Relaxed crystal structures

Sc4Hf3N8 (I4/mmm), relaxed in r2SCAN:
{"group": "I4/mmm", "cell": {"a": 6.333, "c": 9.075}, "sites": [["Hf", "2b", 0, 0, 0.5], ["Hf", "4c", 0, 0.5, 0], ["Sc", "8f", 0.25, 0.25, 0.25], ["N", "4d", 0, 0.5, 0.25], ["N", "4e", 0, 0, 0.2642], ["N", "8h", 0.2589, 0.2589, 0]]}

Hf3N4 (C2/m), relaxed in PBEsol:
{"group": "C2/m", "cell": {"a": 10.518, "b": 3.184, "c": 5.608, "beta": 105.38}, "sites": [["Hf", "2d", 0, 0.5, 0.5], ["Hf", "4i", 0.2724, 0, 0.7729], ["N", "4i", 0.6538, 0, 0.8407], ["N", "4i", 0.1202, 0, 0.3898]]}

Hf3N4 (C2/c), relaxed in r2SCAN:
{"group": "C2/c", "cell": {"a": 6.389, "b": 12.575, "c": 5.529, "beta": 124.31}, "sites": [["Hf", "4e", 0, 0.3059, 0.25], ["Hf", "4e", 0, 0.5567, 0.25], ["Hf", "4e", 0, 0.8299, 0.25], ["N", "8f", 0.2898, 0.0711, 0.7909], ["N", "8f", 0.2648, 0.1958, 0.25]]}

Sc2Hf3N6 (C2/m), relaxed in r2SCAN:
{"group": "C2/m", "cell": {"a": 10.619, "b": 3.189, "c": 8.878, "beta": 112.8}, "sites": [["Hf", "2c", 0, 0, 0.5], ["Hf", "4i", 0.3525, 0, 0.1494], ["Sc", "4i", 0.673, 0, 0.3193], ["N", "4i", 0.7111, 0, 0.1048], ["N", "4i", 0.0139, 0, 0.2616], ["N", "4i", 0.3422, 0, 0.4167]]}

HeSc2Hf3N6 (C2/m), relaxed in r2SCAN:
{"group": "C2/m", "cell": {"a": 5.573, "b": 9.61, "c": 5.539, "beta": 109.58}, "sites": [["Sc", "4g", 0, 0.1701, 0], ["Hf", "2c", 0, 0, 0.5], ["Hf", "4h", 0, 0.3375, 0.5], ["N", "4i", 0.2369, 0, 0.2743], ["N", "8j", 0.2688, 0.3211, 0.2674], ["He", "2b", 0, 0.5, 0]]}

Sc2Hf6N9 (P-31m), relaxed in r2SCAN:
{"group": "P-31m", "cell": {"a": 5.534, "c": 7.795}, "sites": [["Sc", "2c", "1/3", "2/3", 0], ["Hf", "6k", 0.6742, 0, 0.326], ["N", "6k", 0.3484, 0, 0.1784], ["N", "1b", 0, 0, 0.5], ["N", "2d", "1/3", "2/3", 0.5]]}

Hf4N5 (C2/m), relaxed in r2SCAN:
{"group": "C2/m", "cell": {"a": 5.496, "b": 16.005, "c": 5.472, "beta": 108.6}, "sites": [["Hf", "2a", 0, 0, 0], ["Hf", "4g", 0, 0.1992, 0], ["Hf", "4h", 0, 0.0976, 0.5], ["Hf", "4h", 0, 0.3059, 0.5], ["Hf", "2d", 0, 0.5, 0.5], ["N", "4i", 0.7786, 0, 0.279], ["N", "8j", 0.263, 0.2924, 0.2592], ["N", "8j", 0.24, 0.1002, 0.2563]]}

ScHf3N5 (P21/m), relaxed in r2SCAN:
{"group": "P2_1/m", "cell": {"a": 7.914, "b": 3.212, "c": 9.502, "beta": 104.04}, "sites": [["Hf", "2e", 0.7462, 0.25, 0.7718], ["Hf", "2e", 0.5798, 0.25, 0.1448], ["Hf", "2e", 0.9615, 0.25, 0.3394], ["Sc", "2e", 0.3499, 0.25, 0.545], ["N", "2e", 0.0924, 0.25, 0.1827], ["N", "2e", 0.5958, 0.25, 0.9262], ["N", "2e", 0.2355, 0.25, 0.738], ["N", "2e", 0.4654, 0.25, 0.352], ["N", "2e", 0.8535, 0.25, 0.5525]]}

Hf9N10 (P2/m), relaxed in r2SCAN:
{"group": "P2/m", "cell": {"a": 7.846, "b": 3.193, "c": 9.517, "beta": 104.9}, "sites": [["Hf", "2m", 0.4121, 0, 0.2051], ["Hf", "2m", 0.1967, 0, 0.5923], ["Hf", "2n", 0.2826, 0.5, 0.9077], ["Hf", "2n", 0.1008, 0.5, 0.2814], ["Hf", "1h", 0.5, 0.5, 0.5], ["N", "2n", 0.2335, 0.5, 0.114], ["N", "2m", 0.0987, 0, 0.7977], ["N", "1d", 0.5, 0, 0], ["N", "1f", 0, 0.5, 0.5], ["N", "2m", 0.2981, 0, 0.3938], ["N", "2n", 0.6127, 0.5, 0.2986]]}

Hf3N4 (P-1), relaxed in PBEsol:
{"group": "P-1", "cell": {"a": 5.524, "b": 5.475, "c": 6.381, "alpha": 108.09, "beta": 89.79, "gamma": 81.94}, "sites": [["Hf", "1g", 0, 0.5, 0.5], ["Hf", "1c", 0, 0.5, 0], ["Hf", "2i", 0.5026, 0.5272, 0.7655], ["Hf", "2i", 0.2548, -0.0006, 0.6378], ["N", "2i", 0.8508, 0.271, 0.2109], ["N", "2i", 0.353, 0.2882, 0.9257], ["N", "2i", 0.6101, 0.7487, 0.5474], ["N", "2i", 0.8871, 0.2616, 0.6768]]}
